Relaxed structures from a DFT study of CoCp(CO)2 adsorbed on β-Si3N4(0001) with 6.0 F and 6.0 NH per nm²

They can include metastable forms and reference structures, such as a clean host or a free molecule. Learned potentials proposed many of the starting structures, and made any amorphous part.

A slab (C7CoF9H32N60O2Si45), relaxed in r2SCAN+rVV10 with the first 60 atoms held:
156
Lattice="13.1581 0 0 -6.5791 11.3953 0 0 0 29" pbc="T T F"
H 10.907 0.976 5
H 6.859 1.361 5
H 1.971 1.461 5
H 4.328 4.775 5
H 0.28 5.159 5
H 8.55 5.26 5
H -2.251 8.573 5
H 6.859 8.957 5
H 1.971 9.058 5
H 4.546 1.866 5.36
H -0.657 2.727 5.36
H 9.268 3.005 5.359
H -2.033 5.664 5.36
H 5.922 6.525 5.36
H 2.689 6.803 5.359
H 4.546 9.463 5.36
H -0.657 10.323 5.36
H -3.89 10.602 5.359
N 8.772 0 6.197
Si 10.487 0.212 6.197
Si 7.731 1.379 6.197
Si 1.52 2.207 6.197
N -0.203 2.392 6.197
N 4.609 2.426 6.197
N 8.752 2.779 6.197
N 2.193 3.798 6.197
Si 3.908 4.011 6.197
Si 1.152 5.177 6.197
Si 8.099 6.006 6.197
N -1.97 6.225 6.197
N 6.376 6.191 6.197
N 2.173 6.577 6.197
N -4.386 7.597 6.197
Si -2.672 7.809 6.197
Si 7.731 8.975 6.197
Si 1.52 9.804 6.197
N -0.203 9.989 6.197
N 4.609 10.023 6.197
N -4.406 10.375 6.197
N 4.386 0 7.649
N 10.985 1.02 7.649
N 1.97 1.372 7.649
N 6.782 1.406 7.649
Si 5.059 1.591 7.649
Si -1.152 2.42 7.649
Si 9.251 3.586 7.649
N -2.193 3.799 7.649
N 4.406 4.818 7.649
N 0.203 5.205 7.649
N 8.549 5.171 7.649
Si -1.52 5.389 7.649
Si 5.427 6.218 7.649
Si 2.672 7.384 7.649
N 4.386 7.597 7.649
N -2.173 8.617 7.649
N 1.97 8.969 7.649
N 6.782 9.003 7.649
Si 5.059 9.188 7.649
Si -1.152 10.017 7.649
Si -3.908 11.183 7.649
N 8.771 0.001 9.105
Si 10.487 0.202 9.092
Si 7.737 1.386 9.094
Si 1.511 2.211 9.091
N -0.217 2.386 9.103
N 4.621 2.415 9.105
N 8.756 2.793 9.104
N 2.194 3.799 9.104
Si 3.911 4 9.094
Si 1.16 5.184 9.092
Si 8.089 6.01 9.092
N -1.957 6.215 9.104
N 6.36 6.185 9.104
N 2.177 6.593 9.105
N -4.385 7.597 9.103
Si -2.669 7.799 9.092
Si 7.739 8.982 9.091
Si 1.507 9.808 9.093
N -0.22 9.985 9.105
N 4.62 10.012 9.103
N -4.405 10.392 9.105
N 10.954 1.026 10.536
N 1.992 1.399 10.536
N 6.792 1.375 10.538
N 4.373 4.824 10.539
N 0.215 5.171 10.536
N 8.577 5.198 10.535
N -2.207 8.624 10.536
N 1.988 8.997 10.539
N 6.791 8.963 10.531
Si 5.074 1.587 10.574
Si -1.161 2.405 10.568
Si 9.247 3.603 10.568
Si -1.502 5.386 10.569
Si 5.418 6.204 10.571
Si 2.662 7.404 10.572
Si 5.076 9.185 10.568
Si -1.164 10.005 10.574
Si -3.919 11.196 10.576
N 4.381 -0.001 10.672
N -2.19 3.797 10.668
N 4.384 7.597 10.676
N -0.141 2.356 11.946
N 8.697 2.745 11.941
N 6.441 6.148 11.944
N -1.969 6.292 11.943
N 2.104 6.548 11.948
N 4.611 10.098 11.944
N -4.492 10.345 11.95
Si 10.462 0.231 11.98
Si 7.729 1.358 11.983
Si 1.547 2.227 11.973
N 4.606 2.493 11.951
Si 3.89 4.025 11.984
Si 1.148 5.154 11.98
Si 8.129 6.015 11.982
Si -2.689 7.823 11.98
Si 7.723 8.94 11.977
Si 1.538 9.821 11.983
N -0.146 9.967 11.951
N 8.772 0.004 12.135
N 2.195 3.805 12.133
N -4.383 7.597 12.134
H 4.622 1.955 12.812
H -0.601 2.646 12.8
H 9.117 3.045 12.812
H -1.947 5.773 12.813
H 5.976 6.389 12.81
H 2.543 6.835 12.814
H 4.584 9.552 12.796
H -0.608 10.265 12.804
H -4.06 10.611 12.829
F -2.208 8.658 13.244
F 6.733 8.882 13.229
F 10.933 1.064 13.257
F 2.043 1.417 13.256
F 6.784 1.354 13.261
F 4.346 4.869 13.258
F 0.19 5.122 13.255
F 8.625 5.194 13.254
F 2.051 9.001 13.253
H 0.077 -0.001 14.363
O -2.044 11.316 14.513
C -2.96 10.877 15.066
C -6.157 11.188 15.364
O -3.534 7.51 15.64
C -3.844 8.614 15.712
H 6.213 9.152 15.776
Co -4.349 10.253 15.839
H 1.656 1.59 15.855
C 6.766 10.016 16.11
C 1.263 0.633 16.16
C 1.488 0.003 17.427
C -5.734 10.146 17.387
H 2.079 0.397 18.238
H 7.435 9.398 18.164

A slab (C7CoF9H32N60O2Si45), relaxed in r2SCAN+rVV10 with the first 60 atoms held:
156
Lattice="13.1581 0 0 -6.5791 11.3953 0 0 0 29" pbc="T T F"
H 10.907 0.976 5
H 6.859 1.361 5
H 1.971 1.461 5
H 4.328 4.775 5
H 0.28 5.159 5
H 8.55 5.26 5
H -2.251 8.573 5
H 6.859 8.957 5
H 1.971 9.058 5
H 4.546 1.866 5.36
H -0.657 2.727 5.36
H 9.268 3.005 5.359
H -2.033 5.664 5.36
H 5.922 6.525 5.36
H 2.689 6.803 5.359
H 4.546 9.463 5.36
H -0.657 10.323 5.36
H -3.89 10.602 5.359
N 8.772 0 6.197
Si 10.487 0.212 6.197
Si 7.731 1.379 6.197
Si 1.52 2.207 6.197
N -0.203 2.392 6.197
N 4.609 2.426 6.197
N 8.752 2.779 6.197
N 2.193 3.798 6.197
Si 3.908 4.011 6.197
Si 1.152 5.177 6.197
Si 8.099 6.006 6.197
N -1.97 6.225 6.197
N 6.376 6.191 6.197
N 2.173 6.577 6.197
N -4.386 7.597 6.197
Si -2.672 7.809 6.197
Si 7.731 8.975 6.197
Si 1.52 9.804 6.197
N -0.203 9.989 6.197
N 4.609 10.023 6.197
N -4.406 10.375 6.197
N 4.386 0 7.649
N 10.985 1.02 7.649
N 1.97 1.372 7.649
N 6.782 1.406 7.649
Si 5.059 1.591 7.649
Si -1.152 2.42 7.649
Si 9.251 3.586 7.649
N -2.193 3.799 7.649
N 4.406 4.818 7.649
N 0.203 5.205 7.649
N 8.549 5.171 7.649
Si -1.52 5.389 7.649
Si 5.427 6.218 7.649
Si 2.672 7.384 7.649
N 4.386 7.597 7.649
N -2.173 8.617 7.649
N 1.97 8.969 7.649
N 6.782 9.003 7.649
Si 5.059 9.188 7.649
Si -1.152 10.017 7.649
Si -3.908 11.183 7.649
N 8.772 -0.001 9.103
Si 10.488 0.201 9.092
Si 7.738 1.384 9.091
Si 1.51 2.21 9.092
N -0.218 2.387 9.103
N 4.621 2.416 9.105
N 8.755 2.793 9.104
N 2.193 3.797 9.106
Si 3.91 4 9.093
Si 1.16 5.183 9.091
Si 8.089 6.011 9.092
N -1.958 6.215 9.103
N 6.36 6.186 9.105
N 2.177 6.592 9.104
N -4.386 7.598 9.104
Si -2.669 7.8 9.093
Si 7.74 8.984 9.093
Si 1.508 9.807 9.093
N -0.219 9.983 9.105
N 4.622 10.012 9.105
N -4.403 10.392 9.104
N 10.949 1.027 10.536
N 1.991 1.395 10.537
N 6.793 1.369 10.533
N 4.368 4.829 10.537
N 0.212 5.168 10.534
N 8.573 5.198 10.535
N -2.204 8.622 10.539
N 1.991 8.995 10.538
N 6.797 8.976 10.541
Si 5.077 1.589 10.573
Si -1.167 2.407 10.566
Si 9.24 3.602 10.57
Si -1.505 5.384 10.567
Si 5.417 6.205 10.571
Si 2.665 7.402 10.57
Si 5.08 9.187 10.572
Si -1.161 10.003 10.574
Si -3.911 11.197 10.572
N 4.387 0.001 10.67
N 10.962 3.797 10.666
N 4.387 7.598 10.675
N -0.148 2.361 11.94
N 4.613 2.504 11.946
N 8.683 2.745 11.945
N 6.439 6.15 11.946
N -1.968 6.289 11.943
N 2.105 6.542 11.943
N 4.615 10.098 11.947
Si 10.465 0.23 11.981
Si 7.729 1.348 11.976
Si 1.537 2.216 11.977
Si 3.885 4.029 11.982
Si 1.146 5.149 11.976
Si 8.127 6.016 11.981
Si -2.689 7.82 11.983
Si 7.735 8.95 11.984
Si 1.541 9.815 11.983
N -0.145 9.955 11.952
N -4.453 10.338 11.952
N 2.191 3.796 12.137
N -4.383 7.596 12.133
N 2.195 11.394 12.131
H 4.623 1.989 12.82
H -0.619 2.59 12.807
H 9.078 3.059 12.823
H -1.955 5.762 12.807
H 5.974 6.392 12.812
H 2.54 6.832 12.81
H 4.637 9.573 12.812
H -0.613 10.23 12.81
H -3.939 10.569 12.795
F 6.77 1.315 13.245
F 10.928 1.068 13.257
F 2 1.397 13.264
F 4.332 4.892 13.25
F 0.2 5.125 13.263
F 8.631 5.197 13.252
F -2.225 8.641 13.262
F 6.773 8.925 13.257
F 2.049 8.995 13.255
O -2.068 11.293 14.442
H 2.055 3.753 14.828
C 4.447 0.882 15.046
O 6.924 3.332 15.329
C 5.876 2.914 15.545
C 2.505 3.427 15.752
Co 4.289 2.351 15.901
H 1.675 1.374 16.026
H 3.864 5.105 16.284
C 2.309 2.168 16.39
C 3.455 4.135 16.521
C 3.085 2.132 17.599
C 3.803 3.338 17.673
H 3.138 1.309 18.292
H 4.512 3.613 18.437

A slab (C7CoF9H32N60O2Si45), relaxed in r2SCAN+rVV10 with the first 60 atoms held:
156
Lattice="13.1581 0 0 -6.5791 11.3953 0 0 0 29" pbc="T T F"
H 10.907 0.976 5
H 6.859 1.361 5
H 1.971 1.461 5
H 4.328 4.775 5
H 0.28 5.159 5
H 8.55 5.26 5
H -2.251 8.573 5
H 6.859 8.957 5
H 1.971 9.058 5
H 4.546 1.866 5.36
H -0.657 2.727 5.36
H 9.268 3.005 5.359
H -2.033 5.664 5.36
H 5.922 6.525 5.36
H 2.689 6.803 5.359
H 4.546 9.463 5.36
H -0.657 10.323 5.36
H -3.89 10.602 5.359
N 8.772 0 6.197
Si 10.487 0.212 6.197
Si 7.731 1.379 6.197
Si 1.52 2.207 6.197
N -0.203 2.392 6.197
N 4.609 2.426 6.197
N 8.752 2.779 6.197
N 2.193 3.798 6.197
Si 3.908 4.011 6.197
Si 1.152 5.177 6.197
Si 8.099 6.006 6.197
N -1.97 6.225 6.197
N 6.376 6.191 6.197
N 2.173 6.577 6.197
N -4.386 7.597 6.197
Si -2.672 7.809 6.197
Si 7.731 8.975 6.197
Si 1.52 9.804 6.197
N -0.203 9.989 6.197
N 4.609 10.023 6.197
N -4.406 10.375 6.197
N 4.386 0 7.649
N 10.985 1.02 7.649
N 1.97 1.372 7.649
N 6.782 1.406 7.649
Si 5.059 1.591 7.649
Si -1.152 2.42 7.649
Si 9.251 3.586 7.649
N -2.193 3.799 7.649
N 4.406 4.818 7.649
N 0.203 5.205 7.649
N 8.549 5.171 7.649
Si -1.52 5.389 7.649
Si 5.427 6.218 7.649
Si 2.672 7.384 7.649
N 4.386 7.597 7.649
N -2.173 8.617 7.649
N 1.97 8.969 7.649
N 6.782 9.003 7.649
Si 5.059 9.188 7.649
Si -1.152 10.017 7.649
Si -3.908 11.183 7.649
N 8.771 0 9.104
Si 10.487 0.202 9.092
Si 7.737 1.386 9.093
Si 1.511 2.211 9.091
N -0.217 2.387 9.104
N 4.622 2.416 9.105
N 8.755 2.794 9.103
N 2.194 3.799 9.103
Si 3.911 3.999 9.093
Si 1.161 5.184 9.092
Si 8.089 6.01 9.091
N -1.958 6.215 9.103
N 6.361 6.186 9.104
N 2.176 6.594 9.105
N -4.385 7.598 9.106
Si -2.669 7.8 9.092
Si 7.739 8.983 9.093
Si 1.508 9.808 9.093
N -0.22 9.984 9.104
N 4.62 10.012 9.105
N -4.404 10.391 9.105
N 10.949 1.028 10.535
N 1.997 1.4 10.533
N 6.793 1.378 10.539
N 4.373 4.824 10.538
N 0.215 5.17 10.536
N 8.576 5.197 10.535
N -2.204 8.624 10.537
N 1.986 8.995 10.54
N 6.792 8.965 10.536
Si 5.075 1.59 10.574
Si -1.161 2.403 10.57
Si 9.247 3.602 10.567
Si -1.501 5.383 10.566
Si 5.415 6.204 10.57
Si 2.662 7.402 10.572
Si 5.076 9.186 10.571
Si -1.163 10.007 10.572
Si -3.915 11.2 10.573
N 4.384 0.001 10.67
N -2.191 3.796 10.666
N 4.384 7.597 10.675
N -0.14 2.349 11.945
N 8.695 2.748 11.943
N 6.44 6.15 11.943
N -1.971 6.289 11.94
N 2.105 6.545 11.947
N 4.612 10.099 11.945
N -4.475 10.34 11.945
Si 10.463 0.232 11.981
Si 7.73 1.358 11.983
Si 1.546 2.221 11.976
N 4.609 2.494 11.952
Si 3.887 4.024 11.984
Si 1.148 5.15 11.981
Si 8.126 6.016 11.977
Si -2.687 7.821 11.977
Si 7.726 8.947 11.982
Si 1.539 9.821 11.984
N -0.147 9.967 11.952
N 8.771 0.003 12.133
N 2.193 3.801 12.131
N -4.382 7.596 12.138
H 4.603 1.951 12.809
H -0.609 2.534 12.823
H 9.144 3.024 12.807
H -1.932 5.768 12.807
H 5.971 6.381 12.81
H 2.548 6.827 12.812
H 4.636 9.575 12.811
H -0.606 10.295 12.796
H -4.035 10.607 12.819
F 2.054 1.407 13.245
F 6.754 8.901 13.248
F 10.921 1.077 13.252
F 6.786 1.349 13.262
F 4.343 4.874 13.255
F 0.19 5.132 13.257
F 8.619 5.208 13.263
F -2.208 8.63 13.264
F 2.042 9 13.257
O 4.397 0.15 14.438
H -4.157 7.52 14.829
C -3.007 11.01 15.045
O 0.229 0.589 15.36
C -5.476 11.268 15.565
C -4.176 8.072 15.755
Co -4.207 10.156 15.909
H 6.812 8.336 16.148
H -2.013 8.449 16.168
C 7.834 8.499 16.453
C -3.043 8.569 16.469
C -4.903 9.218 17.631
C -3.497 9.243 17.651
H -5.56 9.678 18.352
H -2.872 9.719 18.39

A slab (C7CoF9H32N60O2Si45), relaxed in r2SCAN+rVV10 with the first 60 atoms held:
156
Lattice="13.1581 0 0 -6.5791 11.3953 0 0 0 29" pbc="T T F"
H 10.907 0.976 5
H 6.859 1.361 5
H 1.971 1.461 5
H 4.328 4.775 5
H 0.28 5.159 5
H 8.55 5.26 5
H -2.251 8.573 5
H 6.859 8.957 5
H 1.971 9.058 5
H 4.546 1.866 5.36
H -0.657 2.727 5.36
H 9.268 3.005 5.359
H -2.033 5.664 5.36
H 5.922 6.525 5.36
H 2.689 6.803 5.359
H 4.546 9.463 5.36
H -0.657 10.323 5.36
H -3.89 10.602 5.359
N 8.772 0 6.197
Si 10.487 0.212 6.197
Si 7.731 1.379 6.197
Si 1.52 2.207 6.197
N -0.203 2.392 6.197
N 4.609 2.426 6.197
N 8.752 2.779 6.197
N 2.193 3.798 6.197
Si 3.908 4.011 6.197
Si 1.152 5.177 6.197
Si 8.099 6.006 6.197
N -1.97 6.225 6.197
N 6.376 6.191 6.197
N 2.173 6.577 6.197
N -4.386 7.597 6.197
Si -2.672 7.809 6.197
Si 7.731 8.975 6.197
Si 1.52 9.804 6.197
N -0.203 9.989 6.197
N 4.609 10.023 6.197
N -4.406 10.375 6.197
N 4.386 0 7.649
N 10.985 1.02 7.649
N 1.97 1.372 7.649
N 6.782 1.406 7.649
Si 5.059 1.591 7.649
Si -1.152 2.42 7.649
Si 9.251 3.586 7.649
N -2.193 3.799 7.649
N 4.406 4.818 7.649
N 0.203 5.205 7.649
N 8.549 5.171 7.649
Si -1.52 5.389 7.649
Si 5.427 6.218 7.649
Si 2.672 7.384 7.649
N 4.386 7.597 7.649
N -2.173 8.617 7.649
N 1.97 8.969 7.649
N 6.782 9.003 7.649
Si 5.059 9.188 7.649
Si -1.152 10.017 7.649
Si -3.908 11.183 7.649
N 8.771 0.001 9.104
Si 10.488 0.202 9.092
Si 7.738 1.386 9.092
Si 1.51 2.211 9.091
N -0.218 2.388 9.103
N 4.622 2.414 9.106
N 8.755 2.795 9.103
N 2.194 3.798 9.106
Si 3.911 3.999 9.093
Si 1.16 5.184 9.092
Si 8.088 6.01 9.092
N -1.957 6.216 9.104
N 6.36 6.183 9.105
N 2.178 6.592 9.105
N -4.386 7.597 9.103
Si -2.67 7.801 9.093
Si 7.738 8.982 9.093
Si 1.509 9.807 9.093
N -0.219 9.984 9.105
N 4.621 10.013 9.104
N -4.404 10.391 9.104
N 10.949 1.03 10.534
N 1.993 1.398 10.536
N 6.793 1.376 10.538
N 4.375 4.82 10.54
N 0.214 5.17 10.537
N 8.571 5.198 10.537
N -2.21 8.626 10.537
N 1.999 8.996 10.535
N 6.793 8.964 10.535
Si 5.075 1.586 10.574
Si -1.167 2.409 10.565
Si 9.245 3.605 10.566
Si -1.502 5.391 10.57
Si 5.418 6.203 10.572
Si 2.665 7.402 10.571
Si 5.078 9.185 10.57
Si -1.161 10.002 10.573
Si -3.915 11.196 10.573
N -2.194 3.803 10.667
N 4.387 7.595 10.675
N -2.194 11.394 10.672
N -0.148 2.361 11.939
N 8.697 2.744 11.94
N 6.438 6.148 11.948
N -1.967 6.301 11.945
N 2.11 6.54 11.944
N -0.138 9.948 11.943
N 4.616 10.099 11.943
N -4.476 10.341 11.944
Si 10.466 0.23 11.979
Si 7.734 1.353 11.978
Si 1.536 2.217 11.975
N 4.604 2.488 11.955
Si 3.885 4.02 11.98
Si 1.148 5.149 11.981
Si 8.126 6.018 11.982
Si -2.695 7.83 11.984
Si 7.724 8.948 11.984
Si 1.548 9.813 11.984
N 8.774 0 12.133
N 2.191 3.795 12.142
N -4.387 7.597 12.136
H 4.575 1.939 12.81
H -0.616 2.59 12.807
H 9.147 3.022 12.803
H -1.938 5.778 12.812
H 5.978 6.431 12.805
H 2.535 6.84 12.813
H 4.644 9.578 12.811
H -0.597 10.152 12.823
H -4.054 10.623 12.821
F 6.751 8.91 13.246
F 2.066 8.987 13.244
F 10.925 1.074 13.253
F 2.009 1.399 13.258
F 6.791 1.363 13.261
F 4.344 4.859 13.26
F 0.193 5.127 13.259
F 8.622 5.194 13.256
F -2.229 8.671 13.256
H 5.678 3.138 14.827
H 2.991 3.091 14.997
O -0.109 10.341 15.102
O -4.211 10.359 15.128
C -3.388 11.102 15.441
C -0.925 11.089 15.424
C 3.69 2.748 15.743
C 5.091 2.772 15.653
Co 4.433 0.792 15.902
C 5.612 2.176 16.854
C 3.338 2.145 17.003
H 6.658 2.025 17.071
H 2.331 1.967 17.348
C 4.527 1.832 17.707
H 4.596 1.378 18.682
